Relaxed structures from a DFT study of Sb on Ga's site in InGaZnO4 (P2/m)

They can include metastable forms and reference structures, such as a clean host or a free molecule. Learned potentials proposed many of the starting structures, and made any amorphous part.

A periodic cell (Ga23In24O96SbZn24, charge +2), relaxed in HSE06:
168
Lattice="-9.4983 3.2922 -8.6329 -2.0037 -9.8765 8.6329 -7.7547 6.5843 8.6329" pbc="T T T"
O -11.44 4.924 -5.444
O -8.619 3.291 -5.311
In -7.62 1.646 -4.306
In -10.473 -0.042 -4.228
In -10.475 3.33 -4.235
O -6.629 -0.006 -3.316
O -12.391 3.277 -3.319
O -9.534 -1.678 -3.173
O -9.56 1.646 -3.194
Zn -12.443 -0.001 -1.306
Zn -6.699 -0.002 -1.328
Ga -3.798 1.639 -1.258
Zn -12.444 3.29 -1.312
Zn -6.688 3.29 -1.326
Zn -12.443 6.588 -1.328
Ga -15.307 8.228 -1.258
Ga -9.548 -1.655 -1.219
Ga -9.553 1.642 -1.23
Ga -9.549 4.949 -1.228
O -10.46 -0.006 -1.073
O -10.461 3.296 -1.062
O -10.467 -3.3 -1.034
O -4.692 -0.029 -1.011
O -13.467 1.647 -0.951
O -7.702 -1.648 -0.922
O -7.708 1.643 -0.942
O -13.463 4.94 -0.936
O -9.539 -4.924 0.934
O -9.546 -1.638 0.921
O -9.549 1.639 0.909
O -3.801 1.642 0.94
O -15.286 4.919 0.929
O -9.542 4.935 0.925
O -15.289 8.228 0.942
O -12.539 -3.27 1.045
O -6.803 -3.29 1.045
O -12.538 0.006 1.025
O -6.806 0.007 1.041
O -12.542 3.285 1.031
O -6.789 3.284 1.036
O -12.546 6.583 1.042
O -3.843 -1.642 1.088
O -1.025 0.01 1.074
Ga -7.7 -4.939 1.249
Ga -13.454 -1.626 1.249
Sb -1.965 -1.646 1.226
Ga -13.452 1.643 1.24
Ga -7.712 1.654 1.24
Ga -13.441 4.931 1.228
Zn -10.558 -3.28 1.332
Ga -7.71 -1.641 1.255
Zn -10.568 0.001 1.332
Zn -10.564 3.288 1.291
Zn -10.467 -6.57 1.358
Zn -4.877 -3.358 1.371
Zn -4.881 0.074 1.37
Zn -16.214 6.564 1.362
O -7.702 -4.937 3.192
O -13.452 -1.641 3.191
O -7.705 -1.639 3.196
O -1.929 -1.647 3.167
O -13.455 1.635 3.184
O -7.709 1.651 3.187
O -13.452 4.935 3.178
O -7.688 4.935 3.166
O -13.458 8.242 3.183
O -10.606 -3.289 3.314
O -4.855 -3.286 3.342
O -10.613 0 3.313
O -4.859 -0.001 3.342
O -16.35 3.286 3.324
O -10.606 3.281 3.279
O -4.846 3.289 3.309
O -16.367 6.58 3.328
O -10.605 6.597 3.277
In -9.616 4.939 4.21
In -6.753 -6.582 4.324
In -9.623 -4.929 4.32
In -3.882 -4.942 4.338
In -12.501 -3.276 4.318
In -6.769 -3.293 4.332
In -15.376 -1.647 4.315
In -9.634 -1.64 4.325
In -12.505 0.002 4.328
In -6.773 0.008 4.334
In -15.377 1.638 4.327
In -9.636 1.647 4.294
In -3.881 1.65 4.331
In -12.507 3.278 4.264
In -6.749 3.293 4.294
In -15.366 4.925 4.329
In -12.507 6.597 4.259
In -3.934 -1.645 4.396
O -8.656 -6.583 5.318
O -2.902 -6.596 5.322
O -14.399 -3.297 5.318
O -8.661 -3.285 5.326
O -2.892 -3.277 5.316
O -14.402 -0.004 5.328
O -8.671 0.021 5.33
O -14.377 3.286 5.325
O -8.669 3.319 5.295
O -5.796 -8.252 5.441
O -5.808 -4.941 5.446
O -11.558 -1.637 5.448
O -17.313 1.626 5.448
O -11.548 1.67 5.448
O -5.817 1.658 5.448
O -11.527 4.939 5.381
O -11.545 -4.912 5.457
O -5.837 -1.641 5.461
Zn -8.661 3.233 7.223
Ga -11.615 4.939 7.234
Zn -8.661 6.641 7.221
Zn -2.942 -6.579 7.31
Zn -8.693 -3.29 7.312
Zn -14.445 0.002 7.312
Zn -8.696 -0.005 7.314
Zn -14.453 3.29 7.309
Ga -5.806 -4.942 7.393
Ga -11.555 -1.636 7.39
Ga -5.818 -1.649 7.414
Ga -17.306 1.647 7.388
Ga -5.807 1.64 7.39
Ga -11.553 1.656 7.38
O -6.707 -6.6 7.589
O -12.468 -3.282 7.602
O -6.719 -3.3 7.594
O -18.233 -0.005 7.622
O -12.459 0.019 7.595
O -6.725 0.004 7.597
O -12.445 3.324 7.628
O -6.732 3.294 7.622
O -3.956 -8.253 7.745
O -9.708 -4.94 7.71
O -3.962 -4.942 7.693
O -15.475 -1.645 7.707
O -9.714 -1.643 7.709
O -15.467 1.648 7.707
O -9.708 1.669 7.753
O -9.759 4.937 7.808
O -5.792 -4.942 9.557
O -5.793 -1.652 9.554
O -11.544 -1.635 9.561
O -11.554 1.653 9.58
O -8.788 -3.296 9.675
O -14.546 0.004 9.669
O -8.787 -0.02 9.687
O -8.779 3.282 9.713
Ga -9.697 -4.942 9.846
Ga -3.982 -8.151 9.899
Zn -12.566 -3.286 9.916
Ga -9.704 -1.666 9.872
Ga -15.442 -1.645 9.865
Ga -9.731 1.567 9.906
Zn -6.824 -6.569 9.953
Zn -6.812 -3.298 9.954
Zn -12.576 -0.01 9.957
Zn -6.806 -0.015 9.971
O -9.705 -1.652 11.823
O -9.696 1.656 11.831
O -6.849 -3.296 11.943
O -12.612 0.009 11.946
In -8.749 -3.299 12.925
In -11.634 -1.643 12.92
In -8.752 -0.019 12.958
O -10.671 -3.317 13.926
O -7.821 -4.942 14.074

A periodic cell (Ga23In24O96SbZn24), relaxed in HSE06:
168
Lattice="-9.4983 3.2922 -8.6329 -2.0037 -9.8765 8.6329 -7.7547 6.5843 8.6329" pbc="T T T"
O -11.459 4.967 -5.39
O -8.638 3.294 -5.313
In -7.633 1.645 -4.328
In -10.492 -0.018 -4.198
In -10.493 3.314 -4.205
O -6.642 -0.002 -3.314
O -12.413 3.319 -3.27
O -9.534 -1.663 -3.155
O -9.521 1.647 -3.144
Zn -12.442 0.018 -1.289
Zn -6.657 -0.009 -1.326
Ga -3.816 1.662 -1.272
Zn -12.437 3.303 -1.289
Zn -6.698 3.286 -1.343
Zn -12.447 6.595 -1.318
Ga -15.311 8.23 -1.254
Ga -9.534 -1.65 -1.207
Ga -9.526 1.641 -1.201
Ga -9.55 4.944 -1.221
O -10.461 -3.288 -1.022
O -10.453 -0.004 -1.039
O -4.667 -0.029 -0.991
O -10.45 3.29 -1.043
O -7.683 -1.646 -0.914
O -7.676 1.628 -0.911
O -13.476 1.663 -0.925
O -13.463 4.949 -0.924
O -9.503 -4.916 0.93
O -9.513 -1.64 0.931
O -0.956 0.376 0.909
O -9.52 1.64 0.919
O -3.775 1.69 0.925
O -15.282 4.917 0.929
O -9.544 4.936 0.929
O -15.304 8.227 0.934
O -6.728 -3.289 1.04
O -12.542 -3.186 1.035
O -3.6 -1.647 1.031
O -12.531 0.037 1.037
O -12.528 3.3 1.039
O -12.541 6.591 1.046
O -6.735 -0.008 1.056
O -6.79 3.283 1.056
Ga -7.664 -4.923 1.233
Ga -7.66 -1.651 1.235
Ga -13.472 -1.579 1.245
Ga -7.672 1.627 1.25
Ga -13.464 1.668 1.233
Ga -13.447 4.943 1.226
Zn -10.533 -6.55 1.323
Zn -10.556 -3.286 1.309
Zn -4.732 -3.298 1.323
Sb -1.613 -1.648 1.25
Zn -10.548 0.001 1.331
Zn -4.736 0.002 1.323
Zn -10.547 3.282 1.33
Zn -16.294 6.553 1.332
O -7.695 -4.936 3.178
O -7.689 -1.661 3.173
O -13.469 -1.625 3.191
O -7.702 1.636 3.188
O -13.478 1.655 3.17
O -13.462 4.94 3.174
O -7.705 4.929 3.194
O -13.475 8.234 3.171
O -10.622 -3.293 3.3
O -4.832 -3.291 3.313
O -1.953 -1.643 3.348
O -10.61 0.003 3.31
O -4.829 -0.004 3.311
O -16.366 3.301 3.316
O -10.596 3.281 3.308
O -4.854 3.293 3.315
O -16.388 6.582 3.331
O -10.599 6.583 3.313
In -6.766 -6.586 4.298
In -9.633 -4.937 4.293
In -3.888 -4.943 4.339
In -12.509 -3.268 4.343
In -6.748 -3.297 4.3
In -9.629 -1.654 4.293
In -15.391 -1.636 4.313
In -12.519 0.008 4.304
In -6.746 -0.007 4.287
In -15.386 1.655 4.32
In -3.887 1.657 4.343
In -12.514 3.292 4.27
In -6.755 3.284 4.316
In -15.382 4.939 4.32
In -9.62 4.932 4.311
In -12.517 6.588 4.27
In -3.89 -1.644 4.371
In -9.636 1.634 4.351
O -8.666 -6.582 5.303
O -2.896 -6.575 5.324
O -14.413 -3.267 5.333
O -8.654 -3.303 5.296
O -14.416 0.01 5.316
O -8.637 -0.035 5.286
O -14.393 3.302 5.322
O -8.651 3.282 5.312
O -5.869 -8.244 5.415
O -5.819 -4.942 5.435
O -2.916 -3.308 5.363
O -5.812 -1.651 5.442
O -11.559 -1.635 5.432
O -5.808 1.631 5.437
O -11.615 1.659 5.407
O -11.564 4.937 5.406
O -11.545 -4.915 5.463
O -17.3 1.652 5.452
Zn -2.949 -6.536 7.313
Zn -8.703 -3.316 7.282
Zn -8.704 -0.06 7.281
Zn -14.453 0.001 7.301
Zn -8.683 3.183 7.305
Zn -14.408 3.301 7.31
Ga -11.512 4.936 7.306
Zn -8.679 6.688 7.311
Ga -5.822 -4.932 7.38
Ga -11.561 -1.65 7.381
Ga -5.82 -1.645 7.392
Ga -11.567 1.625 7.354
Ga -5.807 1.638 7.385
Ga -17.288 1.656 7.4
O -4.003 -8.15 7.533
O -9.751 1.554 7.512
O -6.735 -6.575 7.583
O -12.473 -3.293 7.588
O -6.732 -3.289 7.581
O -18.189 0.01 7.571
O -12.482 -0.011 7.578
O -6.728 -0.002 7.588
O -12.416 3.315 7.638
O -6.694 3.287 7.559
O -9.671 4.936 7.638
O -9.712 -4.955 7.708
O -3.988 -4.901 7.703
O -9.727 -1.694 7.681
O -15.472 -1.638 7.709
O -15.44 1.664 7.701
O -8.712 2.908 9.53
O -5.811 -4.921 9.567
O -11.553 -1.659 9.558
O -5.807 -1.646 9.555
O -11.526 1.598 9.559
O -8.799 -3.327 9.687
O -8.802 -0.11 9.676
O -14.541 0 9.675
Ga -9.706 -4.961 9.885
Ga -9.724 -1.716 9.901
Ga -15.466 -1.64 9.858
Ga -3.977 -8.056 9.965
Zn -6.829 -6.565 9.958
Zn -12.571 -3.296 9.962
Zn -6.83 -3.282 9.961
Zn -12.576 -0.024 9.965
Zn -6.827 -0.001 9.954
Ga -9.727 1.47 9.97
O -9.722 -1.662 11.845
O -6.869 -3.279 11.947
O -9.708 1.633 11.876
O -12.608 -0.009 11.955
In -8.762 -3.296 12.959
In -11.646 -1.648 12.995
In -8.757 -0.016 12.976
O -10.658 -3.301 13.956
O -7.81 -4.939 14.065

A periodic cell (Ga23In24O96SbZn24, charge +2), relaxed in DD-r2SCAN (24.7% exact exchange):
168
Lattice="-9.4467 3.2725 -8.5453 -1.9887 -9.8174 8.5453 -7.7065 6.545 8.5453" pbc="T T T"
O -11.376 4.894 -5.385
O -8.573 3.271 -5.255
In -7.578 1.636 -4.257
In -10.414 -0.041 -4.175
In -10.417 3.311 -4.182
O -6.591 -0.006 -3.274
O -12.322 3.26 -3.274
O -9.505 1.637 -3.151
O -9.48 -1.67 -3.133
Zn -12.37 -0.001 -1.279
Zn -6.659 -0.001 -1.301
Zn -12.372 3.272 -1.285
Zn -6.647 3.271 -1.299
Zn -12.371 6.55 -1.302
Ga -9.495 -1.646 -1.196
Ga -9.499 1.633 -1.206
Ga -3.778 1.629 -1.232
Ga -9.496 4.921 -1.206
Ga -15.222 8.179 -1.233
O -10.4 -0.006 -1.055
O -10.407 -3.28 -1.016
O -4.664 -0.03 -0.99
O -10.4 3.278 -1.043
O -7.659 -1.638 -0.909
O -13.393 1.637 -0.938
O -7.665 1.634 -0.927
O -13.389 4.912 -0.923
O -9.483 -4.894 0.929
O -9.49 -1.628 0.918
O -9.492 1.629 0.906
O -3.775 1.631 0.936
O -15.197 4.889 0.925
O -9.484 4.907 0.924
O -15.202 8.179 0.938
O -6.765 -3.27 1.036
O -12.466 -3.25 1.036
O -12.466 0.006 1.015
O -6.767 0.006 1.031
O -12.47 3.266 1.021
O -6.749 3.265 1.026
O -12.475 6.544 1.033
O -3.818 -1.631 1.084
O -1.02 0.01 1.067
Ga -7.654 -4.909 1.235
Ga -13.374 -1.616 1.235
Ga -7.664 -1.631 1.241
Sb -1.951 -1.636 1.22
Ga -13.373 1.633 1.226
Ga -7.665 1.644 1.225
Ga -13.362 4.902 1.214
Zn -10.412 -6.529 1.34
Zn -10.499 -3.259 1.314
Zn -10.508 0.001 1.314
Zn -10.505 3.269 1.272
Zn -16.125 6.524 1.344
Zn -4.85 -3.335 1.351
Zn -4.854 0.071 1.351
O -1.916 -1.637 3.146
O -13.374 4.906 3.147
O -7.64 4.905 3.134
O -7.656 -4.908 3.162
O -13.372 -1.63 3.16
O -7.66 -1.628 3.166
O -13.376 1.625 3.154
O -7.662 1.641 3.155
O -10.545 3.261 3.244
O -10.544 6.559 3.242
O -13.38 8.194 3.152
O -10.544 -3.269 3.281
O -4.824 -3.265 3.309
O -10.552 0 3.281
O -4.829 -0.001 3.309
O -16.254 3.266 3.292
O -4.816 3.269 3.277
O -16.273 6.541 3.296
In -12.433 3.259 4.225
In -9.56 4.91 4.165
In -12.433 6.558 4.219
In -6.713 -6.542 4.286
In -9.566 -4.899 4.281
In -3.858 -4.912 4.299
In -12.427 -3.255 4.278
In -6.728 -3.273 4.292
In -15.286 -1.636 4.278
In -9.577 -1.63 4.286
In -12.432 0.003 4.29
In -6.733 0.009 4.294
In -15.286 1.629 4.289
In -9.579 1.638 4.253
In -3.857 1.641 4.293
In -6.708 3.274 4.254
In -15.275 4.896 4.29
In -3.91 -1.635 4.36
O -8.618 3.301 5.246
O -2.884 -6.558 5.276
O -8.604 -6.543 5.273
O -14.314 -3.276 5.273
O -8.609 -3.265 5.28
O -2.875 -3.258 5.273
O -14.317 -0.004 5.283
O -8.619 0.022 5.284
O -14.29 3.267 5.281
O -11.458 4.91 5.332
O -5.761 -8.203 5.394
O -11.476 -4.88 5.41
O -5.774 -4.911 5.399
O -11.49 -1.626 5.401
O -5.804 -1.631 5.413
O -17.213 1.615 5.401
O -5.784 1.649 5.401
O -11.479 1.662 5.401
Zn -2.921 -6.54 7.249
Zn -8.609 3.217 7.16
Zn -14.364 3.27 7.249
Ga -11.546 4.91 7.17
Zn -8.609 6.599 7.159
Ga -5.772 -4.912 7.328
Zn -8.638 -3.269 7.25
Ga -11.487 -1.625 7.326
Ga -5.785 -1.639 7.348
Zn -14.357 0.002 7.252
Zn -8.642 -0.003 7.253
Ga -17.205 1.637 7.325
Ga -11.485 1.647 7.318
Ga -5.774 1.63 7.326
O -6.665 -6.561 7.52
O -12.394 -3.261 7.535
O -6.677 -3.28 7.525
O -12.384 0.02 7.527
O -6.684 0.004 7.528
O -9.651 -4.909 7.635
O -3.938 -4.913 7.619
O -15.385 -1.635 7.633
O -9.656 -1.632 7.634
O -18.127 -0.005 7.554
O -15.376 1.638 7.632
O -12.369 3.306 7.563
O -6.693 3.274 7.555
O -3.931 -8.205 7.672
O -9.65 1.661 7.68
O -9.701 4.907 7.732
O -5.753 -4.913 9.466
O -11.471 -1.624 9.47
O -5.755 -1.642 9.463
O -11.481 1.645 9.489
O -8.733 -3.276 9.578
O -14.458 0.004 9.572
O -8.731 -0.019 9.59
O -8.724 3.263 9.619
Ga -9.634 -4.912 9.745
Ga -3.951 -8.103 9.798
Zn -6.781 -6.531 9.849
Zn -12.492 -3.265 9.811
Ga -9.642 -1.655 9.771
Ga -15.35 -1.634 9.765
Ga -9.667 1.559 9.804
Zn -6.771 -3.278 9.851
Zn -12.501 -0.008 9.853
Zn -6.764 -0.016 9.867
O -9.644 -1.642 11.704
O -9.634 1.647 11.714
O -6.804 -3.276 11.824
O -12.535 0.01 11.826
In -8.694 -3.279 12.798
In -11.562 -1.633 12.793
In -8.696 -0.019 12.831
O -10.605 -3.299 13.79
O -7.773 -4.913 13.941

A periodic cell (Ga23In24O96SbZn24), relaxed in DD-r2SCAN (24.7% exact exchange):
168
Lattice="-9.4467 3.2725 -8.5453 -1.9887 -9.8174 8.5453 -7.7065 6.545 8.5453" pbc="T T T"
O -8.592 3.275 -5.266
O -11.396 4.939 -5.337
In -7.591 1.635 -4.289
In -10.433 -0.019 -4.156
In -10.433 3.295 -4.163
O -6.606 -0.002 -3.277
O -12.342 3.297 -3.234
O -9.479 -1.655 -3.121
O -9.467 1.637 -3.112
Zn -12.367 0.022 -1.269
Zn -6.612 -0.012 -1.304
Zn -12.362 3.283 -1.268
Zn -6.661 3.264 -1.323
Zn -12.374 6.555 -1.296
Ga -9.479 -1.64 -1.19
Ga -9.471 1.63 -1.185
Ga -3.799 1.654 -1.249
Ga -9.497 4.914 -1.204
Ga -15.223 8.181 -1.232
O -10.4 -3.268 -1.008
O -10.392 -0.004 -1.027
O -4.635 -0.034 -0.97
O -10.388 3.268 -1.031
O -7.64 -1.636 -0.905
O -7.632 1.615 -0.903
O -13.399 1.655 -0.917
O -13.386 4.918 -0.916
O -9.445 -4.886 0.923
O -9.456 -1.629 0.924
O -0.96 0.386 0.893
O -9.462 1.629 0.911
O -3.756 1.683 0.913
O -15.191 4.888 0.921
O -9.489 4.905 0.922
O -15.206 8.178 0.924
O -6.682 -3.267 1.027
O -12.47 -3.164 1.018
O -3.539 -1.637 1.023
O -12.456 0.039 1.025
O -6.691 -0.01 1.044
O -12.453 3.281 1.027
O -6.754 3.261 1.043
O -12.466 6.551 1.033
Ga -7.615 -4.891 1.215
Ga -13.393 -1.565 1.227
Ga -7.612 -1.641 1.217
Sb -1.563 -1.638 1.239
Ga -7.624 1.614 1.234
Ga -13.384 1.66 1.216
Ga -13.367 4.914 1.209
Zn -10.475 -6.513 1.296
Zn -10.497 -3.267 1.288
Zn -4.694 -3.269 1.299
Zn -10.487 0 1.314
Zn -4.699 -0.007 1.299
Zn -10.485 3.26 1.313
Zn -16.204 6.516 1.305
O -7.648 -4.906 3.142
O -7.643 -1.652 3.139
O -13.398 1.646 3.137
O -13.381 4.911 3.141
O -13.394 8.184 3.137
O -13.39 -1.615 3.156
O -7.658 1.625 3.156
O -7.658 4.899 3.16
O -10.561 -3.272 3.262
O -4.801 -3.269 3.272
O -1.94 -1.633 3.307
O -10.548 0.005 3.277
O -4.797 -0.005 3.271
O -16.27 3.28 3.278
O -10.531 3.26 3.276
O -4.825 3.272 3.278
O -16.293 6.54 3.291
O -10.535 6.545 3.28
In -9.576 -4.907 4.246
In -6.705 -0.008 4.242
In -12.438 3.274 4.229
In -12.442 6.547 4.228
In -6.727 -6.546 4.256
In -3.864 -4.912 4.296
In -6.707 -3.276 4.255
In -12.435 -3.247 4.301
In -15.302 -1.626 4.271
In -9.571 -1.645 4.251
In -3.865 -1.634 4.325
In -12.446 0.009 4.262
In -15.294 1.646 4.277
In -9.58 1.622 4.318
In -3.863 1.646 4.3
In -6.715 3.264 4.274
In -15.291 4.909 4.275
In -9.561 4.903 4.272
O -8.602 -3.284 5.246
O -8.583 -0.039 5.239
O -8.617 -6.543 5.251
O -2.876 -6.532 5.276
O -2.897 -3.286 5.311
O -14.328 -3.248 5.282
O -14.331 0.01 5.266
O -14.306 3.283 5.274
O -8.597 3.262 5.265
O -5.839 -8.196 5.367
O -11.476 -4.884 5.41
O -5.784 -4.911 5.383
O -11.49 -1.624 5.382
O -5.777 -1.641 5.389
O -17.197 1.641 5.401
O -5.772 1.62 5.385
O -11.553 1.651 5.36
O -11.493 4.908 5.359
Zn -2.926 -6.491 7.25
Zn -8.648 -3.3 7.216
Zn -8.648 -0.065 7.219
Zn -14.366 0.001 7.235
Zn -8.628 3.156 7.241
Zn -14.314 3.284 7.246
Ga -11.429 4.908 7.245
Zn -8.624 6.656 7.246
Ga -5.788 -4.901 7.312
Ga -11.494 -1.64 7.314
Ga -5.785 -1.635 7.322
Ga -17.185 1.647 7.332
Ga -11.502 1.615 7.291
Ga -5.772 1.627 7.317
O -3.982 -8.093 7.448
O -9.697 1.536 7.426
O -6.697 -6.533 7.509
O -12.398 -3.275 7.514
O -6.691 -3.268 7.509
O -18.079 0.011 7.503
O -12.409 -0.012 7.506
O -6.686 -0.002 7.516
O -6.651 3.266 7.49
O -9.656 -4.927 7.631
O -3.965 -4.866 7.623
O -9.671 -1.689 7.606
O -15.379 -1.629 7.628
O -15.347 1.658 7.623
O -12.335 3.301 7.574
O -9.599 4.907 7.558
O -8.667 2.878 9.424
O -5.773 -4.892 9.471
O -11.483 -1.65 9.462
O -5.768 -1.636 9.46
O -11.459 1.586 9.46
O -8.745 -3.31 9.587
O -8.749 -0.113 9.572
O -14.453 0.001 9.574
Zn -6.792 -6.523 9.849
Ga -9.646 -4.934 9.78
Ga -9.664 -1.709 9.794
Ga -15.367 -1.63 9.753
Zn -6.786 0 9.844
Ga -3.956 -8 9.859
Zn -12.495 -3.277 9.856
Zn -6.789 -3.261 9.852
Zn -12.504 -0.026 9.858
Ga -9.672 1.453 9.864
O -9.662 -1.652 11.722
O -6.824 -3.259 11.823
O -12.53 -0.01 11.833
O -9.648 1.622 11.753
In -8.706 -3.276 12.829
In -8.701 -0.017 12.845
In -11.575 -1.637 12.872
O -10.589 -3.28 13.82
O -7.761 -4.91 13.928

A periodic cell (Ga23In24O96SbZn24, charge +2), relaxed in r2SCAN:
168
Lattice="-9.5138 3.2959 -8.5977 -2.0024 -9.8877 8.5977 -7.7605 6.5918 8.5977" pbc="T T T"
O -11.458 4.929 -5.421
O -8.634 3.295 -5.294
In -7.631 1.648 -4.283
In -10.488 -0.042 -4.201
In -10.491 3.335 -4.208
O -6.639 -0.006 -3.287
O -12.41 3.284 -3.285
O -9.571 1.648 -3.167
O -9.546 -1.683 -3.148
Zn -12.458 -0.001 -1.283
Zn -6.707 -0.001 -1.307
Zn -12.46 3.295 -1.289
Zn -6.695 3.294 -1.305
Zn -12.459 6.596 -1.307
Ga -9.564 -1.657 -1.2
Ga -9.568 1.645 -1.211
Ga -3.806 1.641 -1.236
Ga -9.564 4.956 -1.21
Ga -15.33 8.238 -1.236
O -10.479 -0.006 -1.056
O -10.486 -3.303 -1.016
O -4.705 -0.029 -0.99
O -10.479 3.301 -1.045
O -7.711 -1.65 -0.911
O -13.485 1.649 -0.94
O -7.717 1.646 -0.93
O -13.48 4.947 -0.926
O -9.552 -4.929 0.933
O -9.56 -1.639 0.922
O -9.563 1.641 0.91
O -3.806 1.646 0.937
O -15.306 4.923 0.928
O -9.554 4.941 0.926
O -15.31 8.238 0.94
O -12.548 -3.273 1.037
O -6.807 -3.293 1.037
O -12.548 0.007 1.016
O -6.809 0.007 1.032
O -12.552 3.289 1.023
O -6.791 3.288 1.027
O -12.557 6.591 1.034
O -3.853 -1.643 1.079
O -1.016 0.015 1.068
Ga -7.706 -4.945 1.239
Ga -13.468 -1.627 1.239
Ga -7.716 -1.643 1.244
Sb -1.964 -1.648 1.225
Ga -13.466 1.645 1.23
Ga -7.718 1.656 1.228
Ga -13.455 4.937 1.219
Zn -10.483 -6.577 1.346
Zn -10.572 -3.283 1.32
Zn -10.582 0.001 1.32
Zn -10.578 3.292 1.279
Zn -16.236 6.571 1.349
Zn -4.882 -3.361 1.355
Zn -4.886 0.074 1.354
O -7.71 -4.944 3.178
O -13.468 -1.641 3.177
O -7.714 -1.64 3.182
O -1.932 -1.648 3.172
O -13.471 1.637 3.17
O -7.716 1.652 3.172
O -13.469 4.941 3.163
O -7.695 4.941 3.151
O -13.474 8.253 3.169
O -10.618 -3.293 3.294
O -4.857 -3.288 3.321
O -10.626 0 3.294
O -4.862 -0.002 3.322
O -16.369 3.29 3.305
O -10.619 3.285 3.259
O -4.85 3.292 3.29
O -16.388 6.588 3.31
O -10.618 6.606 3.257
In -9.628 4.945 4.196
In -12.521 6.604 4.247
In -6.76 -6.589 4.313
In -9.633 -4.934 4.306
In -3.885 -4.947 4.325
In -12.515 -3.278 4.304
In -6.775 -3.297 4.317
In -15.394 -1.648 4.304
In -9.644 -1.642 4.312
In -12.519 0.003 4.316
In -6.78 0.009 4.319
In -15.394 1.641 4.315
In -9.646 1.649 4.28
In -3.885 1.653 4.319
In -12.521 3.282 4.252
In -6.755 3.297 4.28
In -15.383 4.931 4.315
In -3.936 -1.647 4.386
O -8.665 -6.59 5.312
O -2.904 -6.604 5.316
O -14.415 -3.299 5.312
O -8.67 -3.288 5.319
O -2.896 -3.282 5.314
O -14.418 -0.003 5.322
O -8.68 0.022 5.323
O -14.392 3.29 5.32
O -8.678 3.324 5.285
O -5.801 -8.262 5.431
O -11.556 -4.913 5.446
O -5.813 -4.945 5.435
O -11.57 -1.638 5.437
O -5.845 -1.643 5.449
O -17.333 1.627 5.438
O -11.56 1.674 5.438
O -5.823 1.66 5.437
O -11.541 4.945 5.368
Zn -8.669 3.237 7.208
Ga -11.632 4.945 7.222
Zn -8.669 6.649 7.206
Zn -2.942 -6.586 7.296
Zn -8.7 -3.293 7.297
Zn -14.459 0.002 7.299
Zn -8.703 -0.004 7.299
Zn -14.467 3.294 7.296
Ga -5.813 -4.947 7.376
Ga -5.826 -1.651 7.396
Ga -11.569 -1.637 7.374
Ga -17.328 1.65 7.373
Ga -5.815 1.641 7.375
Ga -11.567 1.658 7.367
O -6.718 -6.607 7.571
O -12.486 -3.285 7.585
O -6.729 -3.303 7.577
O -18.259 -0.004 7.607
O -12.477 0.019 7.578
O -6.736 0.003 7.58
O -12.464 3.328 7.615
O -6.744 3.297 7.608
O -3.956 -8.262 7.72
O -9.716 -4.944 7.683
O -3.963 -4.948 7.67
O -15.49 -1.646 7.681
O -9.721 -1.644 7.683
O -15.482 1.65 7.682
O -9.715 1.671 7.728
O -9.764 4.943 7.767
O -5.797 -4.947 9.521
O -5.798 -1.654 9.52
O -11.555 -1.636 9.525
O -11.565 1.654 9.542
O -8.789 -3.299 9.632
O -14.554 0.004 9.624
O -8.788 -0.02 9.644
O -8.775 3.281 9.672
Ga -9.701 -4.947 9.803
Ga -9.709 -1.668 9.827
Ga -15.455 -1.646 9.821
Ga -3.979 -8.161 9.855
Zn -6.829 -6.576 9.907
Zn -12.579 -3.289 9.87
Zn -6.818 -3.301 9.908
Zn -12.588 -0.01 9.911
Zn -6.812 -0.016 9.924
Ga -9.735 1.57 9.861
O -9.712 -1.653 11.773
O -9.703 1.659 11.784
O -6.852 -3.299 11.89
O -12.622 0.01 11.892
In -8.755 -3.303 12.877
In -11.643 -1.645 12.873
In -8.758 -0.019 12.909
O -10.679 -3.321 13.881
O -7.826 -4.948 14.029
